Relaxed crystal structures

Zr2SnN (P63/mmc), relaxed in r2SCAN:
{"group": "P6_3/mmc", "cell": {"a": 3.305, "c": 14.63}, "sites": [["Zr", "4f", "1/3", "2/3", 0.5857], ["Sn", "2c", "1/3", "2/3", 0.25], ["N", "2a", 0, 0, 0]]}

Zr2BSe (P63/mmc), relaxed in r2SCAN:
{"group": "P6_3/mmc", "cell": {"a": 3.577, "c": 12.699}, "sites": [["Zr", "4f", "1/3", "2/3", 0.6006], ["Se", "2c", "1/3", "2/3", 0.25], ["B", "2a", 0, 0, 0]]}

Zr2NSe (P63/mmc), relaxed in r2SCAN:
{"group": "P6_3/mmc", "cell": {"a": 3.473, "c": 12.282}, "sites": [["Zr", "4f", "1/3", "2/3", 0.5913], ["Se", "2c", "1/3", "2/3", 0.25], ["N", "2a", 0, 0, 0]]}

Pt2ZrSn (P63/mmc), relaxed in r2SCAN:
{"group": "P6_3/mmc", "cell": {"a": 4.474, "c": 8.668}, "sites": [["Pt", "4f", "1/3", "2/3", 0.5907], ["Zr", "2c", "1/3", "2/3", 0.25], ["Sn", "2a", 0, 0, 0]]}

Zr3N (P63/mmc), relaxed in PBEsol:
{"group": "P6_3/mmc", "cell": {"a": 3.213, "c": 15.747}, "sites": [["Zr", "4f", "1/3", "2/3", 0.5812], ["Zr", "2c", "1/3", "2/3", 0.25], ["N", "2a", 0, 0, 0]]}

ScZr2C (P63/mmc), relaxed in r2SCAN:
{"group": "P6_3/mmc", "cell": {"a": 3.311, "c": 16.241}, "sites": [["Zr", "4f", "1/3", "2/3", 0.579], ["Sc", "2c", "1/3", "2/3", 0.25], ["C", "2a", 0, 0, 0]]}

ScZr2N (P63/mmc), relaxed in r2SCAN:
{"group": "P6_3/mmc", "cell": {"a": 3.281, "c": 15.83}, "sites": [["Zr", "4f", "1/3", "2/3", 0.5807], ["Sc", "2c", "1/3", "2/3", 0.25], ["N", "2a", 0, 0, 0]]}

Zr3C (P63/mmc), relaxed in PBEsol:
{"group": "P6_3/mmc", "cell": {"a": 3.248, "c": 15.912}, "sites": [["Zr", "4f", "1/3", "2/3", 0.5814], ["Zr", "2c", "1/3", "2/3", 0.25], ["C", "2a", 0, 0, 0]]}

Hf2ZrN (P63/mmc), relaxed in r2SCAN:
{"group": "P6_3/mmc", "cell": {"a": 3.207, "c": 15.722}, "sites": [["Hf", "4f", "1/3", "2/3", 0.582], ["Zr", "2c", "1/3", "2/3", 0.25], ["N", "2a", 0, 0, 0]]}

Sc2ZrN (P63/mmc), relaxed in r2SCAN:
{"group": "P6_3/mmc", "cell": {"a": 3.179, "c": 16.257}, "sites": [["Sc", "4f", "1/3", "2/3", 0.5768], ["Zr", "2c", "1/3", "2/3", 0.25], ["N", "2a", 0, 0, 0]]}

ZrAs (P63/mmc), relaxed in PBEsol:
{"group": "P6_3/mmc", "cell": {"a": 3.783, "c": 12.822}, "sites": [["Zr", "4f", "1/3", "2/3", 0.6164], ["As", "2c", "1/3", "2/3", 0.25], ["As", "2a", 0, 0, 0]]}

Zr2ZnC (P63/mmc), relaxed in PBEsol:
{"group": "P6_3/mmc", "cell": {"a": 3.278, "c": 14.256}, "sites": [["Zr", "4f", "1/3", "2/3", 0.5888], ["Zn", "2c", "1/3", "2/3", 0.25], ["C", "2a", 0, 0, 0]]}

MgZr2C (P63/mmc), relaxed in r2SCAN:
{"group": "P6_3/mmc", "cell": {"a": 3.331, "c": 15.936}, "sites": [["Zr", "4f", "1/3", "2/3", 0.5782], ["Mg", "2c", "1/3", "2/3", 0.25], ["C", "2a", 0, 0, 0]]}

Zr2AlC (P63/mmc), relaxed in PBEsol:
{"group": "P6_3/mmc", "cell": {"a": 3.29, "c": 14.498}, "sites": [["Zr", "4f", "1/3", "2/3", 0.5866], ["Al", "2c", "1/3", "2/3", 0.25], ["C", "2a", 0, 0, 0]]}

Zr3N (P63/mmc), relaxed in r2SCAN:
{"group": "P6_3/mmc", "cell": {"a": 3.252, "c": 15.877}, "sites": [["Zr", "4f", "1/3", "2/3", 0.5814], ["Zr", "2c", "1/3", "2/3", 0.25], ["N", "2a", 0, 0, 0]]}

Zr3C (P63/mmc), relaxed in r2SCAN:
{"group": "P6_3/mmc", "cell": {"a": 3.289, "c": 16.081}, "sites": [["Zr", "4f", "1/3", "2/3", 0.581], ["Zr", "2c", "1/3", "2/3", 0.25], ["C", "2a", 0, 0, 0]]}
